Relaxed structures: amorphous Hf62Si19Mg13Al6 oxide

A learned potential made each cell by melting and quenching, and DFT then relaxed it at 0 K.

A cell of the glass, with its volume free (Al2Hf22Mg5O66Si7), relaxed in r2SCAN+rVV10:
102
Lattice="10.7639 0 0 0 10.7639 0 0 0 10.7639" pbc="T T T"
O 2.477 8.878 0.217
Hf 8.36 9.52 0.319
O 7.774 7.422 0.352
O 4.44 1.603 0.534
O 1.545 3.022 0.473
Hf 3.987 5.811 0.469
O 10.22 5.524 0.674
O 1.921 0.453 0.918
O 1.987 5.773 0.876
O 10.142 10.483 0.861
O 9.086 2.996 1.1
O 4.149 3.971 1.165
O 4.671 9.724 1.301
O 7.267 0.093 1.44
O 6.499 3.077 1.645
Al 7.702 7.419 2.128
Hf 2.719 9.703 2.143
Mg 0.987 2.387 2.2
O 4.461 6.597 2.238
O 8.924 8.671 2.216
Hf 9.277 4.698 2.344
Hf 7.98 1.729 2.516
O 1.198 8.276 2.465
Hf 4.512 2.477 2.605
Hf 1.21 6.308 2.641
O 7.603 5.786 2.687
O 6.346 8.256 2.839
Hf 10.244 10.166 2.895
Hf 5.724 10.313 3.034
O 10.207 1.519 3.112
O 0.303 4.203 3.051
O 3.868 0.546 3.194
O 6.165 1.488 3.43
O 2.569 2.664 3.527
O 10.08 6.497 3.489
Si 4.967 7.543 3.461
O 1.393 10.552 3.538
O 3.99 8.816 3.62
O 8.392 0.046 3.737
O 8.394 3.439 3.724
Mg 6.607 4.49 3.806
O 4.731 3.883 4.118
O 2.395 5.843 4.11
Mg 10.104 2.894 4.71
O 10.11 9.048 4.685
Si 9.94 7.433 4.81
Hf 2.209 0.986 4.872
O 5.446 6.954 4.89
Hf 2.846 4.195 5.005
O 6.23 9.898 5.013
O 8.351 7.463 5.205
Hf 8.195 9.764 5.423
O 1.276 2.768 5.644
O 6.715 4.906 5.79
O 0.12 6.896 5.975
O 6.415 2.294 6.117
O 3.478 0.331 6.174
O 0.903 0.416 6.386
Hf 6.834 6.891 6.357
O 8.685 0.38 6.647
Si 5.883 3.74 6.572
Mg 5.18 10.42 6.572
O 9.448 2.78 6.723
O 4.239 3.876 6.748
O 2.14 4.865 6.92
O 3.208 7.176 7.077
O 7.321 8.827 7.238
Hf 0.355 1.97 7.5
Hf 1.323 6.815 7.51
Hf 7.747 1.888 7.557
Mg 2.261 10.239 7.552
O 5.537 6.333 7.866
O 4.732 8.993 7.916
O 6.36 0.4 7.983
O 6.553 3.807 8.079
Si 3.104 4.034 8.111
Si 4.362 7.439 8.125
O 8.01 6.41 8.197
O 1.317 8.677 8.379
O 1.824 2.997 8.511
Si 7.197 9.865 8.522
Al 6.769 5.364 8.95
O 0.138 5.947 8.883
O 0.889 0.67 9.078
O 4.088 3.018 9.129
O 3.366 0.047 9.163
O 8.591 10.36 9.187
O 2.82 5.199 9.307
O 10.171 3.196 9.431
O 7.616 2.245 9.743
O 4.196 7.399 9.765
Hf 9.218 6.594 9.878
O 6.469 9.321 9.891
O 8.116 4.733 10.102
Hf 4.378 9.43 10.141
Hf 2.657 1.671 10.161
Hf 0.987 4.595 10.216
O 5.617 5.113 10.243
O 10.034 8.366 10.185
Hf 0.804 9.729 10.195
Si 8.797 3.248 10.266
Hf 5.632 3.066 10.561

A cell of the glass, with its volume free (Al2Hf22Mg4O65Si7), relaxed in r2SCAN+rVV10:
100
Lattice="10.7238 0 0 0 10.7238 0 0 0 10.7238" pbc="T T T"
O 2.983 4.422 0.068
Mg 3.359 8.777 0.149
Si 7.957 1.938 0.277
Hf 0.533 0.095 0.374
Hf 2.796 2.519 0.534
Hf 4.204 5.946 0.534
Hf 7.332 7.064 0.544
O 7.33 9.093 0.571
O 6.696 0.998 0.844
O 6.259 5.364 0.773
Hf 0.449 7.608 0.858
O 9.982 9.39 0.915
O 4.963 7.875 0.962
O 0.916 2.118 1.1
O 2.432 6.969 1.265
O 8.548 2.918 1.4
Hf 10.362 3.525 1.638
O 9.085 7.275 1.598
O 0.007 5.434 1.779
O 3.922 2.184 2.015
O 1.236 10.464 2.229
Hf 8.475 9.348 2.34
O 4.207 10.362 2.516
O 6.284 3.186 2.611
O 6.812 7.243 2.566
O 4.235 5.673 2.673
O 8.936 0.528 2.791
Hf 5.546 1.366 2.756
Hf 5.249 8.566 2.871
O 0.691 7.688 2.992
Hf 6.288 5.057 3.057
O 6.666 9.999 3.189
Hf 2.324 6.442 3.269
Hf 9.857 6.417 3.527
O 10.336 2.681 3.636
O 3.268 8.28 3.635
Hf 2.477 10.3 3.644
O 8.235 5.284 3.738
Si 9.172 1.538 4.028
O 0.874 5.225 4.099
O 8.988 8.468 4.131
O 2.334 1.484 4.414
O 5.051 1.827 4.661
O 7.876 2.149 4.791
O 5.506 7.973 4.82
O 6.074 4.65 5.013
O 10.167 0.731 5.068
Al 0.768 1.985 5.096
Mg 7.329 8.596 5.262
Mg 10.224 9.469 5.321
O 2.493 6.591 5.388
O 1.484 9.502 5.43
O 3.911 10.194 5.427
O 9.883 6.344 5.65
Hf 3.726 8.214 5.687
Mg 7.919 5.514 5.837
Hf 6.34 2.9 5.876
Hf 3.63 1.316 6.096
O 0.736 3.465 6.142
Hf 0.863 5.477 6.13
O 7.807 10.131 6.527
O 1.463 1.265 6.719
O 7.257 7.159 6.672
O 4.244 3.144 6.854
O 5.721 1.071 7.02
O 7.243 4.192 7.301
O 4.612 6.845 7.283
O 10.255 9.472 7.327
Si 6.479 10.441 7.387
O 2.53 8.252 7.55
O 5.587 9.066 7.457
Hf 1.43 10.05 7.478
O 9.236 1.878 7.59
Si 6.102 7.495 7.727
O 2.42 5.512 7.848
O 10.409 4.822 7.949
O 3.325 0.236 8.005
Hf 0.256 2.733 8.069
Si 3.192 6.909 8.191
Hf 9.165 0.141 8.348
Hf 3.539 3.849 8.56
O 7.143 10.575 8.91
O 0.394 0.521 8.956
O 1.952 2.802 9.061
Hf 6.938 4.612 9.21
O 6.531 7.105 9.229
O 4.985 4.942 9.321
Si 3.807 0.611 9.489
Si 10.12 5.251 9.522
O 4.346 2.138 9.682
O 3.536 7.172 9.7
O 7.319 2.822 9.815
O 8.549 5.659 9.907
O 0.249 6.541 9.906
O 4.757 10.147 10.073
O 10.379 3.774 10.178
O 9.101 0.901 10.415
O 1.442 9.054 10.459
Al 6.428 10.324 10.51
O 2.595 0.56 10.573

A cell of the glass, with its volume free (Al2Hf22Mg5O64Si6), relaxed in r2SCAN+rVV10:
99
Lattice="10.7175 0 0 0 10.7175 0 0 0 10.7175" pbc="T T T"
O 4.958 7.851 0.036
O 3.074 4.754 0.192
O 7.639 9.864 0.288
O 0.867 10.606 0.481
O 2.091 8.154 0.598
O 3.145 1.42 0.688
Hf 9.439 0.076 0.814
Hf 1.129 1.862 0.841
O 6.16 2.438 0.81
O 9.877 8.786 1.304
O 7.546 7.728 1.672
Hf 3.826 8.213 1.712
O 4.867 10.16 1.727
O 9.146 3.99 1.908
O 6.195 4.921 1.878
O 1.246 5.868 1.88
Hf 8.081 5.781 2.011
Si 6.005 3.348 2.147
O 1.296 3.443 2.081
O 10.369 1.363 2.249
Hf 2.975 4.625 2.156
Hf 6.836 9.537 2.212
Hf 0.591 7.833 2.301
O 8.102 0.443 2.385
O 3.914 6.337 2.375
Hf 3.933 1.041 2.548
O 4.408 3.105 2.564
Al -0.001 4.65 2.564
O 9.887 6.292 3.008
O 2.347 8.558 3.136
O 2.202 0.646 3.249
Hf 8.914 2.275 3.266
O 6.957 2.747 3.268
O 5.285 8.246 3.283
Mg 5.572 6.252 3.541
O 10.694 9.049 3.777
O 7.455 5.819 3.943
O 10.25 3.882 4.144
O 7.221 9.544 4.275
O 4.699 0.343 4.44
O 2.472 4.417 4.436
Hf 1.739 9.934 4.639
O 8.777 1.09 5.011
O 4.772 5.562 5.115
Hf 5.319 9.152 5.088
Hf 9.241 9.652 5.079
Hf 8.962 5.42 5.186
O 4.457 2.952 5.326
Si 3.752 4.388 5.444
Mg 0.897 3.99 5.534
O 9.016 7.616 5.563
O 8.416 3.475 5.781
O 3.232 8.914 5.798
O 0.218 10.328 5.858
O 2.517 0.71 6.037
Si 8.15 1.991 6.243
O 0.055 5.62 6.227
O 5.932 7.623 6.153
Hf 4.551 1.28 6.251
O 6.61 1.562 6.616
O 7.79 5.62 6.867
O 8.19 9.679 6.88
O 0.949 2.709 7.023
Mg 4.963 6.111 7.001
Hf 7.688 7.685 7.049
O 5.362 10.22 7.019
O 3.468 4.64 7.058
Si 1.784 1.326 7.354
Al 2.963 8.698 7.562
O 8.76 1.492 7.701
O 1.28 8.15 7.813
O 3.249 1.844 8.05
Hf 0.193 6.434 8.057
Hf 7.019 10.704 8.115
O 4.15 7.555 8.188
O 0.803 0.625 8.422
O 8.932 7.122 8.536
O 9.86 4.477 8.626
Hf 10.279 2.477 8.721
O 1.749 5.559 8.843
O 6.143 6.237 8.754
O 6.646 8.698 8.828
Hf 7.962 5.124 8.898
O 2.905 9.832 8.931
Hf 2.932 3.926 9.011
Si 5.405 7.633 9.243
O 7.419 3.265 9.344
O 5.79 1.071 9.389
O 4.837 3.503 9.416
O 9.658 9.71 9.575
Mg 3.801 0.658 9.684
Hf 0.964 9.31 9.664
O 1.346 2.905 9.786
Si 6.058 2.617 9.914
O 0.081 7.346 10.073
O 9.848 1.797 10.505
Hf 8.715 8.076 10.457
O 8.284 5.991 10.682
Mg 1.729 6.274 10.66

A cell of the glass, with its volume free (Al2Hf22Mg4O65Si7), relaxed in r2SCAN+rVV10:
100
Lattice="10.6241 0 0 0 10.6241 0 0 0 10.6241" pbc="T T T"
O 9.376 2.311 0.021
O 4.443 1.647 0.188
Mg 7.957 9.94 0.294
O 3.453 7.276 0.406
Hf 5.343 8.185 0.687
O 7.458 1.199 0.897
Hf 2.629 5.577 0.933
O 1.506 9.258 0.889
O 8.505 5.533 1.104
O 10.112 7.574 1.076
O 0.628 5.217 1.161
O 4.481 4.219 1.255
O 9.708 10.262 1.271
Hf 2.942 0.347 1.394
Si 0.049 9.008 1.62
Si 9.899 6.056 1.68
O 5.951 6.424 1.687
O 6.587 9.436 1.673
O 0.51 2.598 1.906
Hf 6.981 4.517 1.884
Hf 9.397 1.591 2.108
O 2.982 2.199 2.208
Hf 6.37 0.639 2.65
O 5.908 2.643 2.686
O 8.526 3.403 2.656
O 4.365 8.33 2.706
Al 4.266 3.189 2.811
O 4.383 0.053 2.88
O 3.05 5.8 2.888
O 1.812 0.154 3.197
O 0.194 8.777 3.203
O 9.765 5.935 3.322
O 8.17 0.6 3.376
Hf 4.902 6.497 3.411
Hf 1.625 2.218 3.769
O 6.37 5.054 3.766
Si 4.779 9.371 3.99
O 10.192 1.778 4.093
O 3.349 3.5 4.273
O 0.823 4.077 4.446
Hf 9.398 3.769 4.501
O 8.611 8.607 4.517
O 6.035 10.311 4.502
Hf 1.611 9.209 4.552
O 5.623 7.911 4.781
Mg 9.354 10.596 4.764
O 1.276 7.19 4.872
Hf 9.751 7.159 4.997
Hf 2.364 5.183 5.233
O 3.575 9.153 5.151
O 7.681 2.962 5.256
O 4.384 5.768 5.281
O 8.604 5.454 5.631
O 1.886 1.606 5.737
Mg 7.165 9.186 5.658
Hf 6.421 4.623 5.757
O 0.248 9.743 5.827
O 5.394 3.11 6.319
O 9.975 3.228 6.527
O 8.437 0.157 6.58
Mg 3.716 2.219 6.648
Hf 4.543 7.495 6.577
Al 1.022 2.768 6.783
O 2.359 3.914 6.792
Hf 7.136 1.826 6.906
O 0.318 5.826 6.894
O 2.76 6.536 6.953
O 8.858 7.981 6.995
O 5.501 0.739 7.127
O 5.929 6.08 7.243
O 6.05 8.767 7.287
O 7.442 3.895 7.668
Hf 9.333 4.835 7.696
Hf 9.988 9.522 7.683
Si 1.41 6.528 7.869
O 0.803 8.017 8.113
O 3.652 8.662 8.175
O 3.26 0.99 8.326
O 0.886 2.177 8.466
Hf 7.433 7.936 8.577
Hf 4.887 10.226 8.607
O 8.191 6.077 8.835
O 1.068 10.174 8.84
O 7.48 1.536 8.9
Si 1.804 0.966 9.01
Hf 6.352 5.059 9.014
O 4.763 3.878 9.226
O 10.376 4.419 9.254
O 8.839 9.201 9.307
O 1.891 6.351 9.433
Hf 2.253 8.45 9.707
O 5.981 6.909 9.768
O 6.33 9.384 9.78
Si 7.785 2.228 10.289
Hf 0.595 3.193 10.537
Si 4.129 3.194 10.537
O 2.567 3.789 10.473
O 3.829 9.729 10.525
O 1.716 1.29 10.602
O 7.041 3.661 10.554

A cell of the glass, with its volume free (Al2Hf22Mg5O66Si7), relaxed in r2SCAN+rVV10:
102
Lattice="10.5487 0 0 0 10.5487 0 0 0 10.5487" pbc="T T T"
Si 4.771 1.042 0.001
O 4.676 4.482 0.038
O 3.397 1.917 0.107
O 1.146 7.076 0.208
Si 7.901 8.8 0.561
Hf 5.188 6.484 0.885
O 0.426 9.812 0.865
O 6.469 8.095 1
O 7.317 4.104 1.112
Hf 2.178 8.548 1.051
Al 7.017 0.762 1.191
Hf 3.065 3.923 1.184
O 5.257 0.239 1.365
O 9.873 3.989 1.514
Hf 10.414 6.204 1.533
O 8.978 7.813 1.453
Hf 1.271 1.006 1.621
O 8.169 1.831 2.07
Si 8.411 3.468 2.081
O 3.813 7.761 2.109
O 7.845 9.857 2.127
O 1.723 5.268 2.197
O 2.686 10.261 2.174
O 4.165 5.246 2.301
O 6.512 6.081 2.448
O 2.32 2.541 2.534
O 5.107 2.877 2.805
O 1.182 7.699 2.832
Mg 4.555 9.537 2.773
O 10.532 1.176 3.103
Hf 7.636 7.655 3.07
O 9.405 6.253 3.465
Hf 2.914 6.428 3.477
O 7.958 3.974 3.588
Hf 5.744 4.572 3.615
Hf 8.838 0.255 3.685
O 6.02 8.602 3.818
Hf 3.678 2.051 3.948
O 9.168 8.9 4.228
O 4.583 0.255 4.265
Hf 0.08 7.499 4.538
O 7.185 0.737 4.564
O 4.661 6.095 4.557
Mg 0.436 2.2 4.685
O 3.662 3.811 4.898
O 7.264 6.636 4.927
O 3.531 8.24 4.997
O 1.645 6.201 5.054
O 2.146 1.513 5.206
Si 5.818 0.371 5.315
O 10.377 3.957 5.253
Hf 8.475 5.001 5.326
Hf 5.55 7.633 5.492
O 6.289 4.091 5.568
O 9.733 0.96 5.698
O 1.066 8.937 5.697
O 5.396 1.846 5.957
O 9.882 6.39 6.18
Si 2.582 8.693 6.228
O 5.931 9.678 6.358
O 8.254 3.317 6.514
Hf 0.915 5.012 6.599
Si 6.692 2.712 6.673
Mg 10.116 9.769 6.69
Al 2.54 1.119 6.839
Hf 4.275 4.164 6.766
O 3.239 10.043 6.949
O 8.475 8.725 7.078
O 5.226 6.115 7.155
O 7.335 1.306 7.412
Hf 9.437 1.967 7.506
O 2.718 5.08 7.506
O 2.793 7.735 7.537
O 3.309 2.497 7.58
O 7.786 6.076 7.626
O 1.1 0.853 7.825
O 0.377 3.329 7.927
O 5.911 3.471 7.941
Si 6.361 6.561 8.23
Hf 7.348 9.875 8.218
Hf 9.425 7.169 8.344
O 0.267 8.637 8.316
O 0.368 5.754 8.406
O 5.953 8.171 8.351
O 9.268 0.226 8.493
Hf 3.959 8.92 8.748
Mg 2.086 2.534 9.105
O 4.947 0.076 9.236
O 8.558 3.176 9.231
Mg 2.2 6.234 9.155
Hf 0.473 10.269 9.43
O 8.296 8.263 9.586
O 6.356 5.958 9.725
Hf 10.259 4.095 9.799
Hf 6.598 3.831 9.872
O 2.463 9.694 9.859
O 3.761 7.395 10.103
O 1.81 4.26 10.185
O 9.429 5.827 10.298
O 0.631 1.752 10.358
O 7.54 10.294 10.367
O 6.135 1.977 10.532

A cell of the glass, with its volume free (Al2Hf22Mg5O66Si7), relaxed in r2SCAN+rVV10:
102
Lattice="10.7477 0 0 0 10.7477 0 0 0 10.7477" pbc="T T T"
O 6.283 2.701 0.182
O 10.145 3.88 0.264
Mg 5.521 0.909 0.357
O 1.608 2.283 0.409
O 7.436 9.91 0.359
O 0.708 7.582 0.618
O 4.74 9.445 0.582
Hf 2.651 7.856 0.663
O 3.08 5.751 0.758
O 6.816 7.432 1.001
Si 6.242 8.971 1.093
Hf 5.106 4.126 1.217
Hf 1.927 4.046 1.27
O 8.649 5.683 1.389
O 8.385 2.755 1.906
O 0.51 5.435 1.865
O 2.155 9.543 1.852
O 10.591 0.406 2.047
Si 8.055 7.038 2.113
O 9.092 8.27 2.082
O 5.063 0.851 2.215
O 3.556 3.275 2.248
Hf 0.132 9.233 2.293
Hf 9.748 4.168 2.544
O 5.207 5.636 2.513
O 3.732 7.754 2.562
O 6.075 9.237 2.663
Hf 3.968 9.954 2.707
O 6.062 3.317 2.841
O 0.711 3.154 2.869
Si 3.988 6.296 3.272
O 2.65 5.419 3.417
Hf 0.992 1.181 3.484
Al 7.493 2.54 3.465
O 2.957 0.832 3.564
O 7.413 6.848 3.573
Hf 4.547 2.213 3.669
O 0.829 7.872 3.82
O 9.698 5.652 3.987
Mg 5.846 8.084 4.2
O 0.244 10.16 4.247
O 8.941 3.127 4.276
Hf 0.941 5.934 4.294
O 6.452 1.708 4.654
O 4.415 9.507 4.663
O 4.503 6.588 4.833
O 1.082 1.928 5.34
O 4.329 3.405 5.424
Hf 8.243 6.45 5.451
O 1.088 4.362 5.662
Hf 0.612 8.803 5.709
O 6.835 8.043 5.774
Hf 10.208 3.047 5.892
O 6.757 5.049 6.004
O 1.205 6.848 6.13
O 9.504 7.979 6.139
Si 3.814 10.058 6.079
O 4.126 0.928 6.16
O 9.595 1.149 6.279
Hf 4.777 5.236 6.316
O 2.261 9.763 6.26
Mg 2.662 2.449 6.388
O 9.423 5.058 6.479
Hf 5.961 1.936 6.603
O 6.842 0.222 7.234
O 4.615 9.35 7.321
O 7.673 2.634 7.47
O 2.994 5.161 7.519
Hf 0.919 5.274 7.523
Hf 6.618 8.937 7.48
Mg 7.913 4.569 7.602
O 7.852 7.036 7.8
Hf 8.729 0.893 7.916
O 10.702 3.431 7.869
O 4.873 2.992 7.973
Al 9.511 7.78 7.959
O 0.182 8.93 8.006
O 5.374 5.974 8.129
O 2.377 2.339 8.395
O 10.465 6.449 8.648
O 8.456 9.591 8.614
O 0.257 0.62 8.707
Si 3.85 2.353 9.109
O 6.063 8.442 9.337
Mg 4.017 9.495 9.273
Si 0.635 9.886 9.267
Hf 3.706 5.551 9.437
O 4.388 0.882 9.544
O 8.054 4.885 9.528
Hf 0.532 2.458 9.569
Hf 6.834 6.592 9.604
O 3.456 7.499 9.615
O 9.096 1.818 9.7
O 1.374 4.898 9.762
O 2.086 9.611 9.863
O 8.79 7.61 10.127
Si 8.695 9.239 10.246
O 3.783 3.52 10.292
O 5.502 5.467 10.534
O 10.212 9.738 10.513
Hf 8.18 3.222 10.671
Hf 10.39 5.998 10.662
